Relaxed structures from a DFT study of interstitial H near the interface of Al2O3 on Si(001)

They can include metastable forms and reference structures, such as a clean host or a free molecule. Learned potentials proposed many of the starting structures, and made any amorphous part.

A periodic cell (Al54H5O93Si104, charge -1), relaxed in r2SCAN:
256
Lattice="10.8885 0 0 0 10.8885 0 0.0498 0.3116 31.9149" pbc="T T T"
O 1.514 4.24 0.019
O 4.082 7.106 0.122
H 8.018 5.868 0.295
Si 0.291 5.285 0.518
Si 5.125 5.894 0.511
Si 5.982 10.422 0.51
Si 8.378 2.578 0.561
Si 7.759 8.81 0.568
Si 10.705 0.427 0.707
Si 2.608 3.186 0.716
Si 3.085 8.257 0.739
Si 7.192 6.66 1.32
Si 6.868 1.336 1.848
Si 1.409 6.961 1.814
Si 9.611 4.151 1.867
Si 9.481 9.701 1.9
Si 1.46 1.54 1.961
Si 4.121 4.363 2.013
Si 4.359 9.637 2.062
Si 8.244 5.587 3.142
Si 2.87 0.145 3.231
Si 5.527 2.849 3.163
Si 0.042 8.319 3.17
Si 0.04 2.846 3.318
Si 2.732 5.685 3.343
Si 5.681 8.168 3.286
Si 8.195 0.136 3.372
Si 6.864 4.25 4.535
Si 4.16 1.549 4.604
Si 1.389 4.265 4.647
Si 4.151 7.03 4.646
Si 9.553 6.974 4.557
Si 1.423 9.685 4.55
Si 9.567 1.515 4.679
Si 6.831 9.631 4.689
Si 5.487 5.592 5.933
Si 0.071 0.137 5.961
Si 5.5 0.177 5.992
Si 2.775 2.892 5.969
Si 8.195 2.915 5.973
Si 0.018 5.631 5.971
Si 2.754 8.343 5.976
Si 8.235 8.311 5.999
Si 1.416 1.511 7.329
Si 4.141 4.249 7.319
Si 9.561 4.261 7.34
Si 6.852 6.935 7.327
Si 1.398 6.983 7.339
Si 4.113 9.7 7.337
Si 9.604 9.678 7.336
Si 6.851 1.545 7.353
Si 2.758 0.152 8.708
Si 8.236 0.162 8.684
Si 0.036 2.874 8.682
Si 5.482 2.906 8.699
Si 2.777 5.606 8.675
Si 8.207 5.603 8.713
Si 0.052 8.336 8.711
Si 5.486 8.318 8.678
Si 4.123 1.526 10.033
Si 1.405 4.244 10.027
Si 6.867 9.68 10.033
Si 9.572 1.517 10.084
Si 6.849 4.244 10.073
Si 4.137 6.953 10.062
Si 9.565 6.994 10.054
Si 1.395 9.686 10.091
Si 5.521 0.187 11.362
Si 2.744 2.859 11.385
Si 8.176 2.865 11.441
Si 0.043 5.622 11.369
Si 5.533 5.623 11.444
Si 2.761 8.302 11.419
Si 8.207 8.331 11.439
Si 0.027 0.148 11.474
Si 4.16 4.185 12.696
Si 9.539 4.298 12.711
Si 4.182 9.696 12.674
Si 1.402 1.528 12.809
Si 6.829 1.489 12.839
Si 1.379 6.94 12.783
Si 6.899 6.975 12.857
Si 9.518 9.689 12.854
Si 2.818 5.524 14.011
Si 10.838 2.946 14.062
Si 5.522 8.428 14.106
Si 2.85 10.996 14.062
Si 5.445 2.865 14.169
Si 8.267 5.576 14.231
Si 10.873 8.28 14.17
Si 8.146 0.151 14.282
Si 4.143 6.977 15.266
Si 1.438 4.196 15.369
Si 1.431 9.678 15.373
Si 9.492 1.662 15.53
Si 6.821 4.197 15.543
Si 4.094 1.475 15.564
Si 9.591 6.945 15.69
Si 6.76 9.683 15.725
Si 0.456 0.61 16.418
Si 2.154 2.288 16.577
Si 5.678 5.905 16.649
Si 2.663 8.139 16.622
Si 0.51 5.807 16.761
Si 7.964 8.097 17.035
Si 5.58 0.428 17.1
Si 7.945 2.727 17.052
O 1.565 7.018 17.175
O 6.841 6.902 17.304
O 6.952 1.382 17.522
H 0.148 0.323 17.85
H 4.88 5.364 17.767
O 3.585 8.722 17.805
O 2.186 2.355 18.244
O 0.42 5.036 18.207
O 8.508 8.746 18.408
O 8.279 3.344 18.485
O 5.178 0.37 18.742
Al 1.051 3.623 19.249
Al 1.599 0.848 19.283
O 1.489 10.022 19.286
Al 7.009 0.879 19.414
Al 3.726 8.261 19.459
O 8.771 0.603 19.61
O 2.494 4.667 19.593
O 5.428 7.613 19.599
O 0.33 2.048 19.684
Al 1.154 6.045 19.749
O 5.417 4.69 19.827
O 7.917 5.61 19.866
Al 8.636 9.628 19.942
Al 6.254 6.152 20.03
O 2.243 7.469 20.008
O 10.685 7.204 20.097
Al 7.621 3.772 20.153
O 6.572 2.288 20.322
O 6.897 10.155 20.325
Al 0.851 8.777 20.362
Al 4.423 11.085 20.426
O 2.878 1.04 20.514
Al 9.822 1.594 20.634
Al 3.9 4.419 20.572
O 0.266 4.678 20.574
Al 9.118 6.624 20.712
O 4.275 9.389 20.712
O 10.163 9.622 20.811
Al 6.019 8.698 20.982
O 8.075 8.1 21.097
O 9.065 3.127 21.168
O 4.126 3.025 21.628
O 6.099 6.615 21.784
O 5.221 0.72 21.929
O 10.608 0.922 22.047
O 3.403 5.491 21.997
Al 2.797 1.904 22.061
Al 5.843 2.488 22.07
O 6.922 4.049 22.055
Al 10.437 4.421 22.148
O 1.372 9.207 22.118
O 9.081 5.679 22.239
O 1.506 3.113 22.358
Al 10.632 10.025 22.524
O 6.213 9.126 22.747
Al 4.646 6.457 22.753
O 7.366 1.656 22.904
Al 8.2 8.433 22.903
Al 6.665 10.919 22.914
Al 8.321 3.108 22.977
Al 2.169 4.635 22.967
O 0.717 5.597 23.057
Al 7.216 5.565 23.105
O 9.991 8.289 23.182
O 2.171 0.895 23.343
O 3.975 7.952 23.269
O 8.351 10.208 23.255
Al 2.422 8.764 23.417
Al 0.418 1.792 23.523
O 10.064 3.158 23.453
O 5.295 2.711 23.965
O 5.478 5.553 23.983
Al 10.896 6.977 23.955
O 7.644 7.136 23.968
O 10.743 10.812 24.248
O 7.939 4.333 24.311
Al 4.977 9.168 24.286
O 2.994 4.086 24.397
O 5.737 10.816 24.507
O 1.456 7.837 24.579
Al 4.744 4.184 24.701
O 3.205 9.763 24.715
Al 9.128 10.48 24.849
Al 2.151 0.441 25.103
Al 5.08 1.411 25.099
O 1.04 2.047 25.3
O 10.23 6.14 25.354
Al 8.855 5.038 25.602
O 3.452 1.572 25.719
Al 7.393 7.665 25.665
O 5.7 8.272 25.651
O 8.542 9.04 25.701
Al 2.304 3.166 25.858
O 8.554 0.609 26.19
Al 1.983 8.422 26.212
O 1.434 10.208 26.444
O 4.46 4.323 26.473
O 1.829 4.922 26.464
O 7.707 6.075 26.452
O 5.885 2.014 26.561
O 9.859 4.192 26.807
O 3.457 7.424 26.758
Al 0.272 5.715 26.902
Al 3.346 5.685 27.043
Al 7.357 1.365 27.194
O 0.783 7.496 27.177
Al 5.172 8.091 27.424
Al 8.221 9.738 27.375
Al 4.708 2.841 27.665
O 2.696 2.897 27.749
O 7.251 8.266 27.674
Al 0.411 10.835 27.773
Al 9.678 2.962 28.017
O 9.93 9.701 27.958
O 7.965 2.633 28.201
Al 7.61 6.566 28.184
O 7.042 10.872 28.217
O 5.651 6.53 28.268
O 10.615 1.496 28.355
O 4.68 9.415 28.377
O 9.435 6.863 28.534
Al 10.638 8.11 28.489
O 0.517 5.186 28.65
O 4.417 1.339 28.755
O 3.286 5.269 28.819
O 5.594 3.759 28.922
O 1.806 10.923 28.944
Al 2.691 1.531 28.959
Al 1.896 4.171 28.955
Al 5.443 10.741 29.135
O 7.96 5.203 29.3
Al 4.968 5.371 29.388
Al 7.262 3.624 29.547
Al 9.82 5.389 29.63
O 9.925 3.501 29.698
O 1.647 2.659 29.934
O 0.596 8.578 29.859
Al 10.841 2.047 30.218
Al 1.422 9.926 30.4
O 5.678 10.927 30.848
O 5.397 5.447 31.017
O 0.402 0.4 31.052
O 10.415 6.015 31.121
H 8.31 9.027 31.066
O 7.548 3.139 31.157
O 2.651 9.601 31.509
H 3.479 2.868 31.556
O 9.794 1.966 31.885

A periodic cell (Al54H5O93Si104, charge +1), relaxed in r2SCAN:
256
Lattice="10.8885 0 0 0 10.8885 0 0.0498 0.3116 31.9149" pbc="T T T"
O 1.43 4.233 0.045
O 4.031 7.085 0.073
Si 0.243 5.309 0.521
Si 5.091 5.912 0.533
Si 6.016 10.445 0.511
Si 8.393 2.54 0.636
Si 7.727 8.758 0.627
Si 10.694 0.43 0.673
Si 2.548 3.182 0.689
Si 3.044 8.252 0.686
Si 1.383 6.971 1.8
Si 6.783 6.979 1.833
Si 6.844 1.334 1.905
Si 9.55 4.208 1.871
Si 9.489 9.688 1.87
Si 1.416 1.548 1.951
Si 4.084 4.34 1.982
Si 4.298 9.684 1.983
Si 2.827 0.155 3.228
Si 5.488 2.86 3.18
Si 8.174 5.605 3.17
Si 0.028 8.313 3.17
Si 10.872 2.849 3.31
Si 2.694 5.665 3.31
Si 8.224 0.123 3.365
Si 5.528 8.279 3.365
Si 4.134 1.534 4.605
Si 6.844 4.226 4.56
Si 1.36 4.255 4.634
Si 9.549 6.962 4.562
Si 1.407 9.675 4.551
Si 9.559 1.507 4.695
Si 4.094 6.966 4.67
Si 6.865 9.643 4.709
Si 0.067 0.128 5.969
Si 5.477 0.162 5.994
Si 2.748 2.88 5.963
Si 8.181 2.894 5.989
Si 5.477 5.572 5.955
Si 10.894 5.616 5.975
Si 2.737 8.34 5.983
Si 8.235 8.287 6.015
Si 1.403 1.503 7.339
Si 4.116 4.231 7.323
Si 9.549 4.248 7.347
Si 6.837 6.927 7.342
Si 1.387 6.968 7.342
Si 4.102 9.685 7.347
Si 9.598 9.671 7.343
Si 6.837 1.522 7.359
Si 2.747 0.143 8.714
Si 8.226 0.147 8.693
Si 0.023 2.864 8.691
Si 5.463 2.887 8.698
Si 2.765 5.594 8.684
Si 8.197 5.592 8.719
Si 0.046 8.327 8.714
Si 5.473 8.309 8.691
Si 4.112 1.513 10.041
Si 1.393 4.232 10.035
Si 6.858 9.669 10.043
Si 9.562 1.506 10.091
Si 6.837 4.228 10.071
Si 4.126 6.94 10.07
Si 9.558 6.983 10.056
Si 1.387 9.676 10.097
Si 5.513 0.178 11.369
Si 2.735 2.849 11.39
Si 8.167 2.855 11.444
Si 0.034 5.614 11.375
Si 5.526 5.611 11.446
Si 2.752 8.292 11.425
Si 8.202 8.321 11.443
Si 0.02 0.138 11.479
Si 4.153 4.175 12.698
Si 9.53 4.29 12.714
Si 4.174 9.686 12.677
Si 1.396 1.518 12.813
Si 6.823 1.48 12.844
Si 1.371 6.932 12.789
Si 6.895 6.964 12.859
Si 9.513 9.679 12.859
Si 2.813 5.517 14.013
Si 10.834 2.939 14.062
Si 5.519 8.42 14.107
Si 2.845 10.987 14.067
Si 5.439 2.859 14.172
Si 8.263 5.569 14.236
Si 10.867 8.272 14.177
Si 8.143 0.143 14.285
Si 4.139 6.971 15.265
Si 1.434 4.189 15.37
Si 1.426 9.671 15.379
Si 9.491 1.656 15.528
Si 6.814 4.193 15.543
Si 4.093 1.466 15.565
Si 9.588 6.937 15.698
Si 6.759 9.675 15.725
Si 0.451 0.604 16.424
Si 2.153 2.281 16.574
Si 2.664 8.135 16.626
Si 5.673 5.901 16.653
Si 0.512 5.8 16.768
Si 7.945 2.727 17.046
Si 7.961 8.092 17.042
Si 5.586 0.423 17.1
O 1.566 7.012 17.179
O 6.839 6.895 17.308
O 6.959 1.379 17.514
H 4.87 5.361 17.767
O 3.597 8.72 17.796
H 0.141 0.322 17.856
O 2.194 2.352 18.238
O 0.428 5.028 18.213
O 8.505 8.75 18.41
O 8.277 3.348 18.477
O 5.194 0.364 18.74
Al 1.62 0.848 19.284
Al 1.078 3.622 19.25
O 1.515 10.022 19.279
Al 7.025 0.888 19.409
Al 3.742 8.273 19.455
O 8.788 0.614 19.604
O 2.522 4.671 19.577
O 5.446 7.629 19.594
O 0.356 2.049 19.703
Al 1.179 6.047 19.743
O 5.452 4.695 19.825
O 7.937 5.623 19.855
Al 8.655 9.644 19.939
Al 6.276 6.169 20.012
O 2.264 7.471 20.005
Al 7.62 3.785 20.14
O 10.705 7.205 20.088
O 6.584 2.291 20.324
Al 0.872 8.776 20.349
O 6.913 10.176 20.341
Al 4.447 0.199 20.425
O 2.903 1.045 20.506
Al 9.832 1.607 20.633
Al 3.926 4.427 20.559
O 0.313 4.676 20.588
Al 9.13 6.646 20.693
O 4.292 9.393 20.718
O 10.188 9.633 20.805
Al 6.036 8.71 20.98
O 8.092 8.118 21.089
O 9.072 3.144 21.16
O 4.148 3.039 21.619
O 6.123 6.625 21.774
O 5.224 0.732 21.942
O 3.423 5.494 21.996
O 10.598 0.936 22.066
Al 2.841 1.899 22.055
Al 5.858 2.5 22.064
O 6.935 4.059 22.058
Al 10.432 4.456 22.136
O 1.396 9.198 22.11
O 9.088 5.708 22.229
O 1.553 3.106 22.395
Al 10.67 10.033 22.514
Al 4.668 6.467 22.738
O 6.236 9.133 22.752
O 7.37 1.673 22.92
Al 8.217 8.447 22.889
Al 6.681 10.93 22.916
Al 8.333 3.122 22.969
Al 2.185 4.65 22.969
O 0.729 5.607 23.056
Al 7.233 5.581 23.087
O 10.007 8.307 23.182
O 2.183 0.885 23.32
O 4.002 7.958 23.274
O 8.367 10.217 23.272
O 10.08 3.193 23.439
Al 2.442 8.754 23.408
Al 0.452 1.847 23.481
Al 10.918 6.995 23.94
O 5.28 2.737 23.964
O 5.5 5.58 23.983
O 7.668 7.149 23.965
O 7.958 4.356 24.312
Al 4.995 9.172 24.287
O 10.81 10.772 24.259
O 2.991 4.163 24.45
O 5.739 10.824 24.509
O 1.485 7.823 24.581
Al 4.764 4.218 24.703
O 3.201 9.742 24.736
Al 9.184 10.448 24.838
Al 2.11 0.421 25.063
Al 5.05 1.415 25.065
O 1.024 2.064 25.286
O 10.266 6.176 25.359
Al 8.878 5.086 25.581
Al 7.41 7.68 25.644
O 3.424 1.559 25.673
O 5.728 8.305 25.678
O 8.583 9.027 25.725
Al 2.325 3.136 25.831
O 8.592 0.59 26.173
Al 2.025 8.444 26.193
O 1.447 10.215 26.448
O 5.858 1.999 26.546
O 4.533 4.36 26.489
O 7.736 6.111 26.47
O 1.87 4.895 26.63
O 9.895 4.248 26.795
O 3.496 7.455 26.788
Al 0.288 5.758 26.911
Al 7.361 1.364 27.106
Al 3.436 5.717 27.065
O 0.822 7.52 27.197
Al 8.251 9.764 27.37
Al 5.217 8.136 27.46
O 2.775 2.874 27.708
Al 4.741 2.869 27.664
O 7.259 8.318 27.723
Al 0.423 10.867 27.735
Al 9.704 2.982 27.943
O 9.955 9.735 27.979
O 7.982 2.679 28.055
Al 7.626 6.621 28.191
O 7.08 10.928 28.214
O 10.631 1.534 28.316
O 5.681 6.552 28.299
O 9.446 6.898 28.543
Al 10.66 8.141 28.49
O 4.731 9.431 28.471
O 0.491 5.2 28.69
O 4.448 1.372 28.794
Al 1.922 4.207 28.768
O 3.351 5.267 28.844
Al 2.714 1.553 28.943
O 5.65 3.768 28.946
O 1.805 10.955 28.934
Al 5.497 10.799 29.138
Al 7.356 3.648 29.399
O 7.962 5.256 29.354
Al 5.026 5.389 29.431
Al 9.823 5.427 29.621
O 9.798 3.487 29.686
O 1.629 2.728 29.841
O 0.573 8.582 29.905
Al 10.856 2.085 30.144
Al 1.408 9.953 30.368
O 5.823 11.132 30.853
O 0.386 0.453 31.014
O 7.429 2.921 31.073
O 5.534 5.497 31.063
H 8.183 8.712 31.148
H 6.719 2.255 31.188
O 10.287 6.019 31.172
H 3.403 2.864 31.517
O 2.64 9.637 31.485
O 9.747 1.973 31.893

A periodic cell (Al54H5O93Si104, charge +1), relaxed in r2SCAN:
256
Lattice="10.8885 0 0 0 10.8885 0 0.0498 0.3116 31.9149" pbc="T T T"
O 1.402 4.223 0.049
O 4.037 7.054 0.036
Si 0.216 5.295 0.532
Si 5.999 10.416 0.491
Si 5.083 5.898 0.567
Si 7.721 8.746 0.638
Si 10.622 0.467 0.662
Si 8.38 2.616 0.697
Si 2.521 3.174 0.692
Si 3.047 8.225 0.671
Si 1.375 6.962 1.792
Si 6.817 1.336 1.857
Si 1.381 1.544 1.949
Si 9.575 4.206 1.948
Si 6.781 6.971 1.853
Si 9.471 9.696 1.873
Si 4.056 4.327 1.997
Si 4.292 9.661 1.979
Si 2.808 0.139 3.211
Si 5.479 2.846 3.174
Si 8.17 5.604 3.201
Si 0.024 8.318 3.162
Si 8.194 0.14 3.349
Si 2.677 5.663 3.32
Si 10.888 2.848 3.357
Si 5.518 8.271 3.379
Si 4.118 1.522 4.594
Si 6.83 4.214 4.566
Si 9.547 6.971 4.57
Si 1.398 9.669 4.553
Si 9.543 1.497 4.7
Si 1.367 4.253 4.665
Si 4.085 6.958 4.679
Si 6.86 9.647 4.707
Si 0.055 0.12 5.972
Si 5.465 0.157 5.991
Si 2.754 2.871 5.976
Si 8.172 2.888 5.995
Si 5.468 5.563 5.962
Si 10.888 5.617 5.985
Si 2.728 8.335 5.987
Si 8.23 8.293 6.018
Si 1.395 1.496 7.34
Si 4.116 4.222 7.335
Si 6.832 6.924 7.341
Si 4.095 9.68 7.349
Si 6.827 1.515 7.362
Si 9.541 4.245 7.35
Si 1.382 6.965 7.351
Si 9.593 9.667 7.353
Si 2.74 0.138 8.717
Si 8.219 0.143 8.697
Si 0.018 2.86 8.693
Si 5.463 2.88 8.708
Si 2.761 5.588 8.689
Si 8.191 5.589 8.722
Si 0.041 8.322 8.722
Si 5.469 8.304 8.692
Si 4.107 1.506 10.045
Si 1.389 4.226 10.039
Si 6.853 9.662 10.046
Si 9.558 1.501 10.094
Si 6.836 4.224 10.077
Si 4.123 6.934 10.073
Si 9.553 6.977 10.061
Si 1.384 9.671 10.102
Si 5.51 0.172 11.373
Si 2.732 2.842 11.393
Si 8.166 2.851 11.449
Si 0.031 5.608 11.379
Si 5.523 5.605 11.449
Si 2.75 8.287 11.428
Si 8.199 8.315 11.446
Si 0.017 0.134 11.482
Si 4.151 4.168 12.7
Si 9.529 4.283 12.719
Si 4.172 9.678 12.681
Si 1.394 1.511 12.817
Si 6.821 1.474 12.846
Si 1.37 6.926 12.792
Si 6.893 6.958 12.863
Si 9.511 9.672 12.861
Si 2.812 5.511 14.015
Si 10.835 2.934 14.066
Si 5.518 8.413 14.11
Si 2.843 10.98 14.07
Si 5.439 2.853 14.173
Si 8.262 5.563 14.239
Si 10.867 8.266 14.18
Si 8.142 11.026 14.286
Si 4.139 6.963 15.267
Si 1.436 4.182 15.372
Si 1.426 9.664 15.383
Si 9.492 1.649 15.529
Si 6.814 4.187 15.545
Si 4.095 1.459 15.566
Si 9.59 6.928 15.701
Si 6.76 9.668 15.726
Si 0.453 0.598 16.428
Si 2.155 2.274 16.574
Si 2.665 8.127 16.628
Si 5.674 5.895 16.655
Si 0.514 5.792 16.772
Si 7.948 2.721 17.044
Si 7.964 8.085 17.041
Si 5.59 0.416 17.099
O 1.568 7.005 17.185
O 6.841 6.889 17.311
O 6.964 1.371 17.513
H 4.872 5.357 17.771
O 3.602 8.711 17.796
H 0.145 0.32 17.861
O 2.199 2.345 18.238
O 0.434 5.018 18.217
O 8.513 8.743 18.409
O 8.28 3.34 18.476
O 5.2 0.358 18.739
Al 1.629 0.839 19.285
Al 1.088 3.612 19.252
O 1.526 10.014 19.279
Al 7.034 0.882 19.405
Al 3.748 8.267 19.456
O 8.797 0.607 19.603
O 2.533 4.663 19.577
O 5.451 7.621 19.597
O 0.368 2.04 19.712
Al 1.189 6.038 19.742
O 5.46 4.686 19.827
O 7.943 5.615 19.851
Al 8.664 9.638 19.936
Al 6.282 6.161 20.01
O 2.273 7.462 20.008
Al 7.624 3.776 20.138
O 10.713 7.197 20.085
O 6.591 2.281 20.325
Al 0.88 8.766 20.347
O 6.921 10.17 20.336
Al 4.458 11.083 20.424
O 2.913 1.039 20.506
Al 9.839 1.599 20.636
Al 3.934 4.418 20.563
O 0.327 4.667 20.591
Al 9.137 6.638 20.685
O 4.3 9.389 20.717
O 10.197 9.628 20.805
Al 6.043 8.707 20.976
O 8.101 8.111 21.083
O 9.078 3.136 21.157
O 4.159 3.029 21.621
O 6.133 6.611 21.775
O 5.231 0.724 21.946
O 3.431 5.481 22.005
O 10.599 0.929 22.076
Al 2.855 1.888 22.056
Al 5.867 2.491 22.066
O 6.943 4.05 22.056
Al 10.441 4.457 22.137
O 1.405 9.187 22.108
O 9.098 5.702 22.222
O 1.572 3.099 22.407
Al 10.684 10.025 22.514
Al 4.679 6.455 22.741
O 6.247 9.128 22.747
O 7.379 1.666 22.922
Al 8.231 8.441 22.88
Al 6.692 10.924 22.919
Al 8.345 3.114 22.963
Al 2.198 4.643 22.986
O 0.739 5.599 23.062
Al 7.242 5.572 23.08
O 10.019 8.298 23.179
O 2.184 0.872 23.314
O 4.013 7.949 23.263
O 8.38 10.209 23.269
O 10.092 3.192 23.434
Al 2.453 8.739 23.404
Al 0.467 1.851 23.476
Al 0.043 6.992 23.942
O 5.284 2.728 23.971
O 5.511 5.569 23.987
O 7.682 7.14 23.951
O 7.972 4.351 24.304
Al 5.002 9.164 24.277
O 10.832 10.746 24.267
O 3 4.164 24.477
O 5.747 10.814 24.509
O 1.5 7.812 24.583
Al 4.779 4.21 24.719
O 3.208 9.727 24.731
Al 9.2 10.433 24.835
Al 2.102 0.399 25.053
Al 5.045 1.401 25.066
O 1.022 2.056 25.285
O 10.283 6.18 25.366
Al 8.892 5.088 25.569
Al 7.416 7.673 25.624
O 3.416 1.536 25.657
O 5.735 8.286 25.658
O 8.593 9.013 25.72
Al 2.341 3.105 25.84
O 8.595 0.577 26.161
Al 2.05 8.432 26.194
O 7.739 6.106 26.449
O 4.566 4.348 26.509
O 1.468 10.201 26.455
O 5.849 1.977 26.551
O 1.886 4.875 26.681
O 9.907 4.244 26.777
O 3.514 7.424 26.778
Al 0.297 5.76 26.924
Al 7.352 1.333 27.093
Al 3.47 5.695 27.088
O 0.85 7.516 27.209
Al 5.221 8.118 27.438
Al 8.256 9.75 27.363
O 2.801 2.851 27.707
Al 4.776 2.861 27.7
O 7.254 8.309 27.709
Al 0.44 10.855 27.733
Al 9.709 2.954 27.887
O 7.992 2.642 28.033
O 9.964 9.732 27.965
Al 7.634 6.62 28.165
O 7.079 10.902 28.205
O 10.645 1.527 28.289
O 5.685 6.545 28.319
O 4.699 9.436 28.389
O 9.463 6.9 28.513
Al 10.672 8.145 28.486
Al 1.931 4.202 28.739
O 0.487 5.188 28.704
O 4.457 1.365 28.816
O 3.39 5.228 28.869
Al 2.721 1.546 28.955
O 5.723 3.745 28.972
O 1.8 10.953 28.955
Al 5.481 10.762 29.116
O 7.97 5.269 29.299
Al 7.461 3.625 29.403
Al 5.075 5.354 29.451
O 9.737 3.463 29.642
Al 9.815 5.433 29.605
O 1.611 2.731 29.822
O 0.542 8.591 29.922
Al 10.838 2.09 30.114
Al 1.376 9.963 30.391
O 5.754 10.94 30.833
O 0.339 0.478 31.012
O 5.583 5.411 31.121
O 7.46 3.433 31.241
O 10.243 5.977 31.183
H 8.183 8.683 31.166
H 3.376 2.86 31.517
H 6.738 4.086 31.475
O 2.615 9.62 31.492
O 9.659 2.003 31.866
